Relaxed structures: Mg3Au on amorphous SiO2

The learned potential PET-MAD made the oxide and the electrode by melting and quenching. DFT then relaxed the atoms toward forces of 0.1 eV/Å.

A periodic stack of oxide and electrode (Au14Mg42O68Si34), relaxed in r2SCAN:
158
Lattice="10.5 0 0 0 10.5 0 0 0 26.0806" pbc="T T T"
O 5.076 10.103 0.005
O 4.068 2.007 0.07
Si 2.221 7.273 0.131
O 1.799 5.702 0.199
O 8.293 3.365 0.301
O 6.388 7.828 0.255
Si 4.946 8.566 0.513
O 8.769 9.032 0.476
Si 2.814 2.603 0.866
O 6.544 1.519 1.088
Si 7.721 8.014 1.164
O 1.786 8.175 1.396
Si 7.908 2.31 1.506
O 8.525 6.621 1.527
O 2.092 1.436 1.697
O 9.132 1.257 1.764
O 3.37 3.729 1.892
O 4.647 8.618 2.097
O 7.202 8.499 2.609
O 0.069 9.537 2.697
O 7.559 3.093 2.894
Si 1.561 8.86 2.867
Si 9.768 0.433 3.047
Si 8.748 6.329 3.094
Si 1.98 1.195 3.296
Si 5.73 8.801 3.285
O 2.442 10.128 3.436
Si 3.612 3.688 3.496
O 9.701 5.057 3.626
O 0.429 1.356 3.732
O 5.899 10.315 3.767
O 5.167 3.558 3.854
O 7.362 6.182 3.933
O 2.018 7.641 3.868
O 8.566 0.177 4.05
O 9.686 7.372 3.998
O 2.85 2.345 4.051
O 3.061 5.108 4.053
Si 6.664 3.111 4.265
O 5.251 7.818 4.456
Si 7.127 0.204 4.801
Si 2.496 6.414 4.809
Si 10.132 6.054 4.887
O 6.742 1.75 5.093
O 7.19 4.128 5.415
Si 7.397 5.706 5.495
O 1.084 5.933 5.529
O 3.505 6.833 6.032
O 7.148 9.745 6.035
O 8.974 5.946 6.084
Si 5.064 7.72 6.105
O 6.284 6.441 6.422
Mg 6.255 9.745 7.686
Mg 9.841 6.242 8.104
Mg 2.887 6.852 8.053
Mg 6.54 2.844 8.613
Mg 6.243 6.041 8.612
Mg 9.462 2.326 9.032
Mg 9.562 9.722 9.047
Au 0.995 7.976 9.437
Mg 2.018 0.283 9.669
Au 7.385 0.559 9.712
Au 8.431 4.748 9.829
Mg 4.069 4.055 10.066
Mg 0.83 4.492 10.355
Mg 6.451 8.605 10.366
Mg 9.106 7.195 10.853
Mg 5.085 1.025 11.08
Mg 3.423 7.136 11.119
Au 2.623 2.267 11.418
Mg 7.616 2.647 11.463
Mg 6.417 5.739 11.555
Mg 0.113 1.731 12.035
Mg 0.889 9.165 11.957
Au 0.911 6.528 12.168
Mg 8.245 10.312 12.268
Mg 9.4 4.757 12.695
Mg 2.468 4.533 12.899
Mg 5.228 3.302 13.191
Mg 6.033 8.464 13.341
Mg 3.144 0.562 13.412
Au 3.221 8.331 13.541
Mg 9.263 7.68 13.82
Au 6.036 0.751 13.877
Au 7.24 6.045 14.023
Mg 8.25 2.385 14.448
Mg 4.587 6.229 14.624
Mg 0.262 10.178 14.619
Mg 0.963 2.842 14.846
Mg 1.461 6.7 14.76
Au 6.202 4.061 15.626
Mg 4.559 9.546 15.608
Au 2.924 4.493 15.804
Mg 7.932 10.128 15.751
Mg 4.553 2.062 15.874
Mg 9.045 5.041 15.868
Au 2.325 0.626 16.075
Au 10.009 7.752 16.361
Mg 7.112 7.283 16.481
Au 9.829 1.83 16.726
Mg 7.412 2.587 17.426
Mg 0.344 9.953 17.523
Mg 1.354 5.829 17.572
Mg 1.86 2.706 17.689
Mg 4.836 4.798 17.728
Au 7.553 5.25 18.255
Mg 9.756 3.804 18.821
Mg 9.447 7.065 18.847
O 3.248 9.497 19.76
O 4.543 4.349 19.925
O 3.159 1.867 19.95
O 7.752 0.156 20.098
O 4.882 7.133 20.095
O 9.746 8.729 20.367
O 5.676 2.033 20.485
Si 4.412 8.638 20.542
Si 2.813 0.375 20.558
O 5.504 9.847 20.644
O 1.202 0.208 20.692
Si 4.285 2.864 20.651
Si 6.414 0.667 20.896
Si 4.894 5.69 20.898
Si 8.445 9.545 21.052
Si 0.266 9.615 21.401
O 6.198 5.282 21.826
O 7.392 8.545 21.759
O 3.625 5.715 21.927
O 3.537 0.413 22.04
O 3.848 8.379 22.05
O 9.466 10.326 22.086
O 3.815 3.177 22.175
O 7.016 0.928 22.391
O 1.039 8.731 22.486
Si 3.959 9.663 23.029
Si 3.571 4.546 23.056
Si 6.761 8.474 23.279
Si 6.242 5.478 23.48
O 5.524 9.552 23.526
O 6.083 7.073 23.606
O 8.389 2.792 23.764
Si 7.428 1.492 23.854
O 2.173 4.617 23.851
O 4.881 4.75 24.025
O 8.119 8.608 24.136
Si 1.314 9.019 24.067
O 2.792 9.719 24.164
O 7.554 5.068 24.353
O 6.02 1.72 24.61
O 0.05 9.803 24.705
O 8.253 0.528 24.853
Si 8.638 3.95 24.892
O 10.178 4.524 24.906
O 1.408 7.642 24.859
Si 8.976 9.62 25.062
Si 1.29 4.547 25.228
O 1.698 3.16 25.931
O 3.796 7.627 25.937
Si 5.44 1.189 26.032

A periodic stack of oxide and electrode (Au14Mg42O68Si34), relaxed in r2SCAN:
158
Lattice="10.5 0 0 0 10.5 0 0 0 27.1019" pbc="T T T"
O 3.757 0.396 0.296
O 1.329 6.131 0.35
O 2.69 3.836 0.675
O 5.262 8.807 1.072
Si 6.635 7.994 1.333
O 10.073 7.976 1.313
Si 4.295 10.006 1.52
Si 0.515 6.698 1.665
O 7.777 9.091 1.697
O 1.618 1.695 2.091
Si 2.518 3.078 2.115
O 2.961 9.334 2.134
O 9.936 0.061 2.218
O 10.145 5.422 2.196
Si 9.288 9.059 2.266
O 5.144 0.452 2.524
O 6.457 6.839 2.452
O 3.972 2.778 2.71
Si 0.223 1.324 2.884
O 9.943 2.778 2.928
O 1.443 7.281 2.864
O 3.946 7.011 2.989
O 1.721 4.095 3.086
Si 0.114 4.249 3.224
Si 2.799 8.104 3.182
Si 4.777 1.653 3.551
Si 5.381 6.777 3.725
O 9.234 8.492 3.779
O 6.108 2.359 4.146
O 0.493 0.873 4.428
O 3.787 0.977 4.65
O 5.675 8.148 4.554
O 2.837 8.847 4.628
O 10.367 4.777 4.721
O 5.295 5.551 4.709
O 7.773 4.525 4.846
Si 6.961 3.148 5.28
Si 8.973 8.42 5.373
Si 3.395 10.128 5.484
Si 9.072 5.164 5.594
O 8.183 2.16 5.779
O 9.016 6.801 5.797
Si 0.503 0.247 5.916
O 7.588 9.102 5.859
O 10.194 9.322 6.029
Si 5.99 8.573 6.112
O 4.741 9.732 6.323
O 2.062 0.036 6.368
O 6.052 3.49 6.574
Mg 5.243 5.295 6.593
O 10.32 1.317 7.013
O 9.252 4.276 7.005
Si 8.972 2.463 7.203
Mg 6.221 2.831 8.412
Mg 6.366 7.624 8.577
Mg 8.929 4.918 8.988
Mg 9.658 7.99 9.032
Mg 10.316 0.614 9.073
Mg 3.067 3.179 9.082
Mg 4.718 0.179 9.443
Mg 1.302 5.737 9.948
Mg 4.639 5.635 9.987
Mg 2.105 8.909 10.256
Mg 7.628 9.761 10.46
Mg 0.183 3.022 10.979
Au 4.787 8.495 11.075
Mg 2.66 1.307 11.31
Mg 5.365 2.858 11.487
Mg 7.051 6.959 11.514
Au 0.285 0.135 11.726
Au 2.752 4.052 11.691
Mg 10.226 7.952 12.038
Mg 3.028 6.748 12.177
Mg 7.942 4.251 12.356
Mg 5.549 0.124 12.656
Mg 8.526 1.249 12.728
Au 5.317 5.262 12.824
Au 7.902 9.049 13.063
Mg 2.606 9.514 13.22
Mg 0.636 4.886 13.287
Mg 0.835 1.878 13.748
Mg 5.463 7.891 13.822
Au 6.558 2.533 14.059
Mg 3.858 2.446 14.216
Au 1.208 7.328 14.176
Mg 10.218 9.62 14.467
Mg 8.745 6.844 14.563
Mg 3.193 5.425 14.741
Mg 9.118 3.594 15.027
Mg 7.235 0.137 15.168
Au 4.412 10.204 15.176
Mg 6.202 4.967 15.367
Au 1.566 3.506 15.727
Au 9.729 1.225 16.096
Mg 2.833 8.314 16.181
Mg 2.022 0.833 16.393
Mg 0.532 6.095 16.474
Mg 5.951 8.256 16.922
Au 0.415 9.134 17.042
Mg 7.306 2.594 17.092
Au 8.402 5.322 17.104
Au 4.274 6.133 17.109
Mg 3.709 3.488 17.365
Mg 5.075 0.697 17.677
Au 7.652 10.213 17.742
Mg 10.318 3.308 17.851
Mg 8.912 7.762 18.1
Mg 6.2 5.245 18.706
O 0.161 3.162 19.924
O 2.49 2.085 20.692
O 6.131 5.521 20.87
O 4.971 0.921 20.967
Si 0.91 2.057 20.996
O 0.328 0.557 21.094
O 0.06 8.286 21.201
Si 10.21 4.126 21.257
O 8.597 4.162 21.292
Si 3.914 2.115 21.444
O 4.542 3.59 21.508
O 0.253 5.63 21.551
Si 7.564 5.328 21.737
O 8.4 6.703 21.805
Si 10.004 7.001 22.039
Si 0.204 9.716 22.015
O 0.476 3.057 22.232
Si 5.251 4.852 22.199
Si 4.899 0.278 22.497
O 4.162 9.346 22.633
O 3.81 1.466 22.95
O 1.533 9.624 22.942
O 9.33 9.732 22.91
O 6.689 4.746 23.007
O 4.184 5.585 23.134
O 6.27 0.347 23.339
O 10.129 7.403 23.628
Si 2.896 9.13 23.661
O 2.815 7.569 24.06
Si 9.193 8.661 24.166
O 10.434 1.634 24.451
Si 3.849 6.408 24.525
O 7.762 7.964 24.458
Si 6.377 0.482 24.975
O 5.252 7.073 25.006
O 3.21 9.974 24.99
O 7.857 1.052 25.353
O 5.088 1.365 25.431
O 9.644 9.625 25.409
Si 9.463 0.765 25.493
Si 6.519 7.952 25.526
O 3.118 5.452 25.622
O 6.133 9.525 25.627
O 2.373 1.815 25.696
Si 0.825 2.28 25.716
Si 3.606 0.785 25.861
O 0.909 3.901 25.91
Si 2.015 4.855 26.698
O 10.277 1.473 26.759
O 6.989 7.376 26.955

A periodic stack of oxide and electrode (Au14Mg42O68Si34), relaxed in r2SCAN:
158
Lattice="10.5 0 0 0 10.5 0 0 0 27.2377" pbc="T T T"
O 1.183 2.311 0.125
Si 3.446 5.554 0.179
Si 1.849 9.737 0.376
O 1.89 5.691 0.654
Si 0.711 6.809 0.663
O 1.327 8.289 0.81
O 6.96 8.575 1.163
Si 4.38 3.018 1.318
O 4.285 4.661 1.272
O 1.728 0.252 1.634
Si 1.562 1.872 1.646
O 10.191 6.657 1.905
O 2.99 2.532 2.008
O 5.59 2.321 2.139
O 7.517 0.405 2.374
Si 7.356 9.271 2.556
O 0.399 2.318 2.696
Si 6.683 1.616 3.108
O 8.755 8.593 3.114
Si 9.822 7.365 3.308
O 6.032 8.997 3.482
O 7.536 2.893 3.681
O 3.7 0.154 3.995
O 0.753 7.673 4.079
O 9.13 6.218 4.23
Si 0.323 2.573 4.303
O 6.115 0.831 4.43
Si 5.158 9.992 4.428
O 0.399 4.189 4.58
O 1.613 1.794 4.859
O 4.151 2.504 5.021
Si 3.111 1.25 5.078
O 9.439 2.105 5.08
O 5.187 5.036 5.14
Si 8.063 3.024 5.223
Si 9.921 5.283 5.279
O 2.797 6.159 5.376
Si 1.549 7.226 5.446
Si 5.126 3.514 5.793
O 4.808 9.196 5.792
O 8.712 4.389 5.969
O 6.642 2.95 6.071
O 2.141 8.552 6.116
Si 4.097 5.663 6.225
O 0.353 6.288 6.228
O 3.096 0.503 6.517
Si 3.462 9.392 6.808
O 4.131 4.098 7.014
O 4.463 6.521 7.512
Mg 8.594 4.033 8.359
Mg 0.009 6.709 8.665
Mg 4.646 4.806 8.842
Mg 4.166 7.883 8.937
Mg 8.034 8.718 8.982
Mg 8.287 1.205 9.279
Mg 2.057 10.068 9.282
Mg 0.605 2.269 9.942
Au 6.493 3.161 9.878
Mg 7.268 5.928 10.143
Mg 5.406 0.672 10.223
Au 1.814 7.655 10.489
Au 6.128 8.427 10.841
Au 9.599 4.49 10.917
Mg 1.668 5.123 11.106
Au 2.66 1.216 11.545
Mg 9.766 7.223 11.538
Mg 4.36 3.275 11.66
Mg 4.298 6.335 11.679
Mg 3.716 9.176 11.785
Mg 0.684 9.859 11.956
Mg 8.066 9.868 12.107
Mg 7.925 2.769 12.494
Mg 0.836 2.937 12.782
Mg 7.07 6.916 12.907
Mg 5.466 0.643 13.272
Mg 1.721 7.251 13.304
Au 2.841 4.769 13.574
Mg 9.543 5.26 13.812
Au 2.809 9.711 14.201
Mg 3.217 2.038 14.274
Mg 9.309 8.288 14.424
Au 6.624 9.093 14.395
Mg 5.366 4.665 14.534
Au 9.587 2.686 14.698
Mg 0.465 0.398 14.754
Mg 4.459 7.569 14.835
Mg 8.033 0.631 15.216
Au 5.879 2.213 15.501
Au 7.459 6.448 15.475
Mg 1.244 3.961 15.765
Mg 7.921 3.968 16.157
Mg 4.56 10.479 16.199
Mg 1.726 8.235 16.263
Au 2.111 1.331 16.645
Au 3.336 5.835 16.621
Au 9.803 9.456 16.817
Mg 7.124 8.755 17.046
Mg 3.921 3.24 17.078
Mg 9.485 6.679 17.211
Mg 9.996 1.665 17.358
Mg 5.846 5.844 17.511
Mg 6.712 1.628 18.044
Mg 4.042 8.114 18.194
Mg 1.623 5.547 18.601
Mg 1.498 10.108 18.621
O 6.777 2.203 19.835
Si 10.109 1.394 20.007
O 0.447 2.822 20.352
O 0.751 0.082 20.54
O 1.01 7.909 20.923
O 1.482 5.233 20.957
O 8.927 1.321 21.147
Si 7.299 1.582 21.182
O 6.549 0.13 21.447
Si 0.771 3.804 21.548
Si 0.792 9.378 21.658
Si 1.544 6.658 21.823
O 9.845 9.337 22.341
O 9.975 4.285 22.424
O 3.015 7.051 22.383
O 7 2.458 22.562
O 1.766 3.066 22.601
O 4.73 9.02 22.643
O 2.058 9.466 22.707
Si 6.06 9.926 22.808
O 0.579 6.502 23.108
Si 3.302 8.476 23.153
O 7.314 8.991 23.31
Si 8.876 9.343 23.617
Si 10.308 5.211 23.726
O 5.679 0.616 23.865
Si 6.323 2.12 23.986
Si 1.546 2.986 24.209
O 8.905 0.314 24.272
O 5.297 3.279 24.468
O 9.03 5.709 24.564
O 0.559 1.832 24.735
O 0.87 4.402 24.654
O 9.493 8.299 24.673
O 3.328 8.245 24.765
O 2.915 2.588 24.917
O 7.295 2.041 25.285
Si 9.144 7.003 25.549
Si 4.159 3.316 25.608
Si 8.268 0.831 25.669
O 3.671 4.811 25.99
O 5.587 8.68 26.038
Si 4.033 8.372 26.228
Si 0.421 1.369 26.275
O 7.774 7.307 26.327
O 7.674 10.046 26.419
O 0.95 10.344 26.411
O 10.368 6.69 26.541
O 9.368 1.441 26.668
Si 6.997 8.649 26.797
O 4.534 2.553 26.998
O 3.362 9.584 27.069
O 3.961 7.054 27.165

A periodic stack of oxide and electrode (Au14Mg42O68Si34), relaxed in r2SCAN:
158
Lattice="10.5 0 0 0 10.5 0 0 0 26.608" pbc="T T T"
O 6.066 5.011 0.082
Si 7.316 3.982 0.164
Si 4.541 5.452 0.425
O 2.69 2.097 0.572
O 0.14 2.869 0.57
O 8.681 4.73 0.621
O 8.763 9.715 0.947
O 7.05 2.787 1.246
Si 10.039 4.191 1.306
O 0.672 5.354 1.284
O 4.418 6.803 1.32
O 3.953 4.279 1.357
Si 3.395 8.049 1.432
Si 3.499 2.808 1.772
O 9.871 7.538 1.913
O 4.784 1.902 2.143
O 1.997 7.522 2.06
Si 0.665 6.648 2.266
Si 8.984 8.827 2.28
O 3.97 9.216 2.39
Si 6.284 2.34 2.615
O 7.495 8.431 2.762
O 9.676 3.946 2.881
O 2.454 3.015 2.995
O 7.066 1.161 3.461
O 9.764 9.557 3.505
O 0.48 1.284 3.59
O 6.089 3.613 3.622
O 0.478 6.057 3.79
Si 4.26 9.382 3.965
Si 1.525 2.399 4.132
Si 10.206 4.696 4.233
Si 6.994 8.286 4.289
O 4.731 0.374 4.415
O 5.369 8.278 4.38
Si 10.27 0.171 4.543
O 2.863 9.247 4.782
O 0.715 3.583 4.915
O 7.643 6.971 4.9
Si 7.452 0.871 5.071
O 7.495 9.594 5.132
O 2.422 1.552 5.16
Si 6.175 3.531 5.251
O 9.092 0.922 5.368
O 9.069 4.865 5.378
O 7.457 2.559 5.54
Si 2.366 0.002 5.705
O 4.864 2.689 5.794
O 0.771 10.186 5.757
Si 4.774 1.068 5.918
O 6.455 4.94 5.936
Si 7.834 5.896 6.164
O 6.284 0.623 6.389
Mg 9.136 3.046 6.575
O 3.609 0.273 6.78
Mg 7.009 9.381 7.232
Mg 8.345 6.644 8.75
Au 8.735 3.828 9.016
Mg 0.763 5.157 9.318
Mg 0.243 2.038 9.438
Mg 7.557 1.466 9.56
Au 7.356 9.219 9.726
Mg 6.043 4.204 9.783
Mg 10.046 9.406 9.759
Mg 5.305 7.473 9.971
Au 3.534 5.487 10.217
Mg 4.705 10.405 10.514
Mg 3.162 2.827 10.622
Mg 2.214 7.999 10.691
Au 1.874 0.3 10.845
Au 9.951 6.912 11.006
Mg 9.073 4.363 11.693
Mg 1.643 5.273 12.204
Mg 7.58 10.329 12.187
Mg 5.54 2.25 12.401
Mg 7.586 7.276 12.387
Mg 0.891 2.274 12.528
Au 5.316 8.799 12.733
Mg 4.502 6.054 12.762
Mg 0.323 9.747 12.776
Mg 3.25 0.209 13.357
Au 2.308 7.796 13.401
Au 3.241 3.414 13.49
Mg 10.313 6.913 13.701
Mg 7.093 4.047 14.233
Mg 9.296 1.372 14.497
Mg 6.127 0.261 14.791
Mg 8.609 9.046 14.789
Au 8.122 6.373 15.094
Mg 9.939 4.286 15.155
Mg 2.601 5.619 15.185
Mg 4.14 8.267 15.305
Mg 1.793 2.176 15.448
Au 5.379 5.859 15.42
Mg 4.815 2.91 15.661
Mg 1.308 9.392 15.713
Au 3.653 0.357 16.158
Au 7.472 2.22 16.26
Mg 9.877 7.19 16.887
Mg 6.705 8.064 16.885
Au 10.234 2.508 17.102
Mg 7.224 4.652 17.265
Mg 8.921 0.125 17.424
Au 1.996 7.229 17.422
Mg 5.782 0.806 17.766
Mg 4.38 5.929 17.898
Mg 1.142 4.759 18.064
Mg 3.645 9.128 18.279
Mg 1.837 1.198 18.353
O 5.991 5.017 18.824
Mg 0.69 8.933 19.147
Si 3.152 3.545 19.533
O 2.108 2.183 20.2
O 1.733 4.51 20.175
Si 5.941 4.372 20.298
O 7.2 3.3 20.465
O 9.923 3.203 20.645
O 4.474 3.68 20.559
Si 1.033 3.221 20.917
O 10.117 9.094 21.029
O 8.612 1.011 21.051
Si 8.487 2.65 21.193
O 6.101 5.536 21.454
O 8.313 6.964 21.477
Si 9.454 10.434 21.884
Si 9.317 8.048 22.094
Si 7.088 6.364 22.405
O 1.2 3.11 22.522
O 8.307 2.917 22.781
O 8.559 9.365 22.754
O 0.031 0.612 22.889
O 10.25 7.318 23.186
O 6.498 7.673 23.171
O 2 5.334 23.467
O 7.687 5.396 23.547
Si 1.053 4.064 23.8
Si 8.413 4.013 23.958
O 3.111 7.575 24.129
O 9.993 4.337 24.155
O 4.811 9.542 24.302
Si 0.278 0.199 24.456
Si 6.141 8.55 24.481
O 0.924 9.221 24.506
Si 2.489 6.212 24.723
Si 0.173 7.793 24.693
O 9.366 0.214 25.231
O 1.721 3.574 25.185
Si 3.968 8.445 25.18
O 1.226 1.145 25.306
O 7.673 3.429 25.279
O 7.198 9.389 25.327
O 1.099 6.707 25.435
O 5.338 7.572 25.525
O 9.371 8.053 25.601
O 3.543 5.554 25.748
Si 8.658 9.468 25.964
Si 1.416 2.422 26.261
O 3.179 8.727 26.564

A periodic stack of oxide and electrode (Au14Mg42O68Si34), relaxed in r2SCAN:
158
Lattice="10.5 0 0 0 10.5 0 0 0 27.1689" pbc="T T T"
Si 1.179 6.395 0.062
O 6.248 4.816 0.29
O 1.661 2.15 0.435
O 7.603 10.348 0.469
Si 0.775 3.529 0.577
O 5.201 8.326 0.566
O 1.341 10.022 0.692
O 1.465 4.964 0.768
O 0.742 7.472 1.18
Si 6.165 5.547 1.712
Si 1.476 8.793 1.744
O 10.175 3.473 1.775
O 7.447 6.608 1.844
O 4.7 6.216 1.921
Si 4.503 7.831 1.926
Si 8.016 0.051 2.002
O 3.008 8.384 2.041
O 9.56 0.51 2.101
O 6.974 1.058 2.776
O 7.852 9.174 2.838
O 6.635 4.813 3.129
O 0.756 9.255 3.109
O 5.311 8.418 3.206
Si 10.037 3.888 3.35
Si 7.808 5.981 3.343
Si 0.053 0.187 3.367
O 1.226 1.3 3.548
O 9.271 5.335 3.528
Si 6.762 8.595 3.861
O 1.047 3.897 4.002
O 9.251 2.736 4.122
Si 6.566 1.16 4.329
O 7.41 7.192 4.405
O 5.179 1.897 4.6
O 9.614 0.176 4.673
Si 1.406 2.458 4.69
O 6.446 9.948 4.92
Si 9.245 1.608 5.428
O 7.574 1.728 5.389
O 2.835 2.391 5.371
O 0.338 2.146 5.89
Si 4.243 1.873 5.959
O 4.312 0.263 6.321
Si 5.659 9.875 6.547
O 5.476 8.346 6.791
O 9.119 1.03 7.04
O 4.535 2.752 7.271
O 6.594 0.206 7.606
Mg 0.281 1.818 7.907
Mg 8.821 6.447 8.103
Si 7.904 1.357 8.162
Mg 5.797 7.133 8.24
Au 8.349 3.853 8.341
Mg 2.966 3.032 8.6
Mg 5.815 3.163 8.782
Mg 0.315 4.482 9.326
Mg 2.844 6.217 9.685
Mg 6.205 10.367 9.698
Mg 9.42 10.102 9.759
Mg 2.173 0.076 9.868
Au 7.712 8.06 9.944
Mg 8.959 2.502 10.576
Mg 10.407 7.248 10.714
Au 4.091 2.028 10.806
Mg 7.723 5.51 10.849
Mg 5.24 7.611 11.191
Au 2.527 8.177 11.471
Mg 1.597 2.605 11.847
Mg 4.87 4.503 11.76
Mg 6.41 1.801 11.97
Au 10.078 4.583 12.072
Mg 7.756 9.385 12.284
Mg 0.51 9.602 12.546
Mg 3.614 10.401 12.506
Mg 1.656 6.074 12.891
Au 6.36 6.391 13.312
Mg 9.318 1.648 13.367
Mg 7.736 4.117 13.567
Mg 9.129 6.952 13.567
Mg 3.886 7.722 13.852
Mg 3.894 2.271 14.105
Au 1.377 1.107 14.253
Mg 0.731 3.812 14.618
Au 9.184 9.595 14.559
Mg 6.791 1.081 14.908
Mg 4.668 5.018 15.013
Mg 6.594 8.565 14.966
Au 4.371 10.151 15.1
Mg 1.271 8.928 15.446
Au 2.089 6.22 15.582
Au 8.095 3.174 16.015
Mg 7.358 5.862 16.102
Mg 9.957 1.223 16.265
Au 5.022 2.651 16.591
Mg 2.76 1.104 16.671
Mg 3.856 8.043 16.835
Mg 8.953 8.753 17.151
Mg 2.844 4.167 17.251
Mg 10.002 4.397 17.365
Mg 5.665 0.2 17.675
Au 5.049 5.71 17.663
Au 6.435 8.148 17.672
Mg 0.996 6.935 18.024
Mg 6.839 3.783 18.389
Mg 7.914 6.816 19.27
Si 0.47 4.593 19.828
O 7.619 4.892 19.864
O 1.314 6.212 19.991
O 1.539 3.342 20.194
O 2.528 0.887 21.228
O 9.926 4.494 21.16
Si 8.389 5.026 21.262
O 2.433 8.525 21.294
Si 1.615 2.269 21.417
O 8.575 6.694 21.401
Si 1.884 6.948 21.372
O 0.115 1.523 21.503
O 9.573 9.077 21.588
O 2.984 5.86 21.883
Si 10.049 0.087 22.122
Si 2.357 9.989 22.089
O 0.592 7.002 22.342
Si 9.594 7.611 22.33
O 7.479 4.496 22.487
O 2.27 3.268 22.612
O 8.626 0.523 22.729
O 4.785 4.104 22.827
Si 3.223 4.598 22.904
O 0.91 10.087 22.874
O 3.387 10.121 23.333
O 6.66 2.222 23.422
Si 6.293 3.82 23.375
Si 8.003 1.44 23.88
O 9.124 7.449 23.881
O 9.169 2.494 24.322
O 2.936 5.363 24.341
O 2.378 8.13 24.56
Si 2.861 9.695 24.814
O 6.362 4.401 24.876
Si 3.141 6.779 25.117
O 7.784 0.491 25.161
O 4.717 7.147 25.284
O 1.83 0.278 25.478
Si 9.208 7.153 25.489
O 6.618 8.814 25.642
O 4.119 9.667 25.823
Si 9.451 2.617 25.909
O 8.11 6.025 25.934
O 0.119 6.53 26.006
Si 5.152 8.465 26.134
Si 7.255 4.659 26.193
O 9.058 8.651 26.152
Si 7.832 9.727 26.164
O 0.104 3.676 26.266
O 10.053 1.186 26.486
O 8.104 3.298 26.53
O 2.644 6.712 26.648
Si 1.113 0.775 26.865

A periodic stack of oxide and electrode (Au14Mg42O68Si34), relaxed in r2SCAN:
158
Lattice="10.5 0 0 0 10.5 0 0 0 25.0133" pbc="T T T"
Si 6.327 4.568 0.356
O 8.678 2.245 0.458
Si 3.521 5.583 0.468
O 2.65 4.202 0.62
O 5.166 9.257 0.619
O 7.715 9.532 0.801
O 5.016 5.257 0.925
Si 3.845 10.2 0.87
O 0.333 5.203 1
Si -0.001 6.791 0.955
O 8.876 6.873 1.013
O 2.597 9.237 1.193
O 0.615 2.503 1.279
Si 1.281 3.993 1.465
O 7.457 4.576 1.514
O 2.998 6.64 1.547
Si 9.629 1.965 1.73
O 3.97 0.758 2.115
Si 8.079 5.95 2.09
O 0.74 7.646 2.132
O 9.485 0.389 2.187
Si 2.342 7.971 2.164
Si 8.024 10.112 2.289
O 7.005 0.824 2.647
O 6.848 6.75 2.756
O 9.134 2.913 2.94
O 1.522 4.094 3.071
O 9.237 5.692 3.176
O 5.374 2.685 3.367
Si 4.17 1.553 3.512
O 7.773 9.037 3.495
O 3.05 8.343 3.562
Si 6.494 1.614 3.952
O 2.778 2.058 4.142
Si 6.99 7.688 4.069
Si 1.616 3.182 4.385
O 5.195 0.708 4.614
Si 9.112 2.927 4.555
O 5.478 7.858 4.66
Si 9.279 5.886 4.781
O 7.747 2.042 4.897
O 0.188 2.431 4.883
Si 3.813 7.836 4.931
O 8.062 6.955 5.098
O 0.282 6.264 5.221
O 3.077 6.405 5.235
O 8.905 4.357 5.275
O 1.855 4.136 5.668
Si 1.722 5.841 6.055
O 3.56 8.871 6.132
Mg 4.85 10.429 6.722
Mg 0.96 2.788 7.131
Mg 2.279 9.359 7.571
Au 3.124 1.472 8.097
Mg 0.921 6.186 8.585
Mg 8.46 1.481 8.726
Mg 7.293 4.598 8.759
Au 6.484 10.241 8.875
Au 9.909 3.722 9.068
Mg 0.882 0.959 9.519
Mg 2.436 3.753 9.534
Mg 5.281 2.266 9.693
Mg 6.569 7.689 9.713
Au 1.521 8.472 9.952
Mg 3.933 9.92 10.148
Mg 9.29 9.066 10.208
Mg 3.808 6.679 10.392
Mg 9.22 5.898 10.627
Mg 7.925 3.062 11.194
Au 3.041 1.813 11.334
Au 6.326 5.277 11.274
Au 1.408 5.916 11.303
Au 9.427 0.897 11.557
Mg 6.837 0.009 11.74
Mg 0.386 3.313 11.669
Mg 1.249 10.219 12.019
Au 5.129 8.242 12.121
Mg 3.274 4.382 12.28
Mg 7.652 7.555 12.427
Mg 5.452 2.735 12.837
Mg 10.416 7.464 12.931
Mg 2.741 7.602 13.128
Mg 4.051 10.46 13.129
Mg 8.432 4.894 13.329
Mg 1.957 1.895 13.844
Mg 5.358 6.014 13.772
Mg 9.255 9.942 14.047
Mg 9.429 2.365 14.17
Mg 0.904 4.921 14.216
Au 6.946 1.127 14.394
Mg 6.274 9.052 14.524
Au 1.594 9.713 14.524
Au 3.677 3.765 14.832
Mg 6.431 3.877 15.501
Mg 8.341 6.805 15.469
Mg 4.613 1.409 15.811
Mg 0.779 7.625 15.941
Mg 3.583 8.848 16.218
Au 5.709 7.033 16.321
Au 9.177 4.222 16.365
Mg 1.339 2.986 16.49
Mg 3.433 5.611 16.668
Mg 8.012 1.703 16.872
Mg 6.476 9.376 17.44
Mg 7.165 5.363 17.931
Mg 0.47 5.335 18.074
O 7.207 0.468 18.316
O 9.252 1.336 19.414
Si 6.786 7.948 19.634
O 1.575 1.36 19.681
O 6.466 6.261 19.731
Si 7.673 0.994 19.756
O 4.264 1.904 19.932
O 6.876 2.384 20.083
O 1.09 5.266 20.206
Si 0.062 1.466 20.314
Si 2.858 1.626 20.672
O 5.705 8.794 20.694
Si 5.445 2.669 20.758
O 5.183 4.264 20.754
O 7.946 8.076 20.919
O 10.429 2.94 21.04
O 7.504 0.142 21.145
Si 6.113 5.521 21.149
Si 1.151 3.946 21.303
O 0.017 0.252 21.36
O 2.482 3.049 21.401
Si 1.401 6.289 21.516
O 2.925 6.751 21.465
Si 6.985 9.175 21.665
O 3.087 0.455 21.759
O 7.506 4.955 21.763
O 0.478 7.545 21.865
O 5.371 6.527 22.18
O 5.321 2.151 22.302
O 1.15 5.011 22.541
Si 3.938 7.087 22.689
Si 0.026 0.014 22.939
O 7.761 2.181 23.028
O 3.781 8.677 23.007
O 8.903 6.696 23.13
Si 2.999 10.101 23.128
Si 8.203 5.277 23.189
Si 10.078 7.754 23.215
O 6.741 9.032 23.284
O 9.514 9.284 23.264
O 1.429 9.904 23.419
O 10.239 1.467 23.601
Si 6.257 2.061 23.605
O 9.256 4.109 23.646
Si 9.048 2.519 23.921
O 3.509 6.226 23.996
O 6.976 5.466 24.208
O 3.537 0.403 24.442
O 6.193 0.721 24.445
O 0.453 7.415 24.539
O 5.905 3.171 24.713
Si 6.487 9.687 24.76
